Relaxed crystal structures

CaFeOS (P63mc), relaxed in PBE:
{"group": "P6_3mc", "cell": {"a": 3.75, "c": 11.069}, "sites": [["Ca", "2b", "1/3", "2/3", 0], ["Fe", "2a", 0, 0, 0.2357], ["O", "2a", 0, 0, 0.0666], ["S", "2b", "1/3", "2/3", 0.3098]]}

FeTa3S6 (P6322), relaxed in PBE:
{"group": "P6_322", "cell": {"a": 5.737, "c": 11.693}, "sites": [["Fe", "2c", "1/3", "2/3", 0.25], ["Ta", "2a", 0, 0, 0], ["Ta", "4f", "1/3", "2/3", 0.9955], ["S", "12i", 0.3315, -0.006, 0.3648]]}

Fe2Cr3S6 (R-3), relaxed in PBE:
{"group": "R-3", "cell": {"a": 5.923, "c": 16.853}, "sites": [["Cr", "3a", 0, 0, 0], ["Cr", "6c", 0, 0, 0.3396], ["Fe", "6c", 0, 0, 0.1679], ["S", "18f", 0.3356, 0.0032, 0.0809]]}

FeCr3S6 (R-3), relaxed in PBE:
{"group": "R-3", "cell": {"a": 5.854, "c": 16.122}, "sites": [["Cr", "3a", 0, 0, 0], ["Cr", "6c", 0, 0, 0.3266], ["Fe", "3b", 0, 0, 0.5], ["S", "18f", 0.3283, -0.0149, 0.0839]]}

FeCr2S4 (C2/m), relaxed in PBE:
{"group": "I2/m", "cell": {"a": 5.799, "b": 3.325, "c": 10.796, "beta": 91.87}, "sites": [["Fe", "2a", 0, 0, 0], ["Cr", "4i", -0.0416, 0, 0.2595], ["S", "4i", 0.3432, 0, 0.3629], ["S", "4i", 0.3321, 0, 0.8902]]}

FeCr2S4 (P-3m1), relaxed in PBE:
{"group": "P-3m1", "cell": {"a": 7.03, "c": 5.71}, "sites": [["Cr", "1a", 0, 0, 0], ["Cr", "3e", 0.5, 0, 0], ["Fe", "2d", "1/3", "2/3", 0.3702], ["S", "2d", "1/3", "2/3", 0.7726], ["S", "6i", 0.1652, 0.8348, 0.2298]]}

Fe2Cr5S8 (P-3m1), relaxed in PBE:
{"group": "P-3m1", "cell": {"a": 7.003, "c": 5.514}, "sites": [["Cr", "1a", 0, 0, 0], ["Cr", "3e", 0.5, 0, 0], ["Cr", "1b", 0, 0, 0.5], ["Fe", "2d", "1/3", "2/3", 0.3648], ["S", "2d", "1/3", "2/3", 0.7671], ["S", "6i", 0.1622, 0.8378, 0.2503]]}

Fe2Cr3S6 (P31m), relaxed in PBE:
{"group": "P31m", "cell": {"a": 6.118, "c": 5.736}, "sites": [["Cr", "3c", 0.329, 0, 0], ["S", "3c", 0.6741, 0, 0.2395], ["Fe", "2b", "1/3", "2/3", 0.389], ["S", "2b", "1/3", "2/3", 0.7797], ["S", "1a", 0, 0, 0.7786]]}

Li3FeS4 (I-42m), relaxed in PBE:
{"group": "I-42m", "cell": {"a": 5.588, "c": 10.194}, "sites": [["Fe", "2a", 0, 0, 0], ["Li", "2b", 0, 0, 0.5], ["Li", "4d", 0, 0.5, 0.25], ["S", "8i", 0.2185, 0.2185, 0.1146]]}

FeCr2S4 (R-3m), relaxed in PBE:
{"group": "R-3m", "cell": {"a": 6.919, "c": 18.178}, "sites": [["Cr", "3a", 0, 0, 0], ["Cr", "9e", 0.5, 0, 0], ["Fe", "6c", 0, 0, 0.1367], ["S", "6c", 0, 0, 0.2625], ["S", "18h", 0.1662, 0.8338, 0.0746]]}
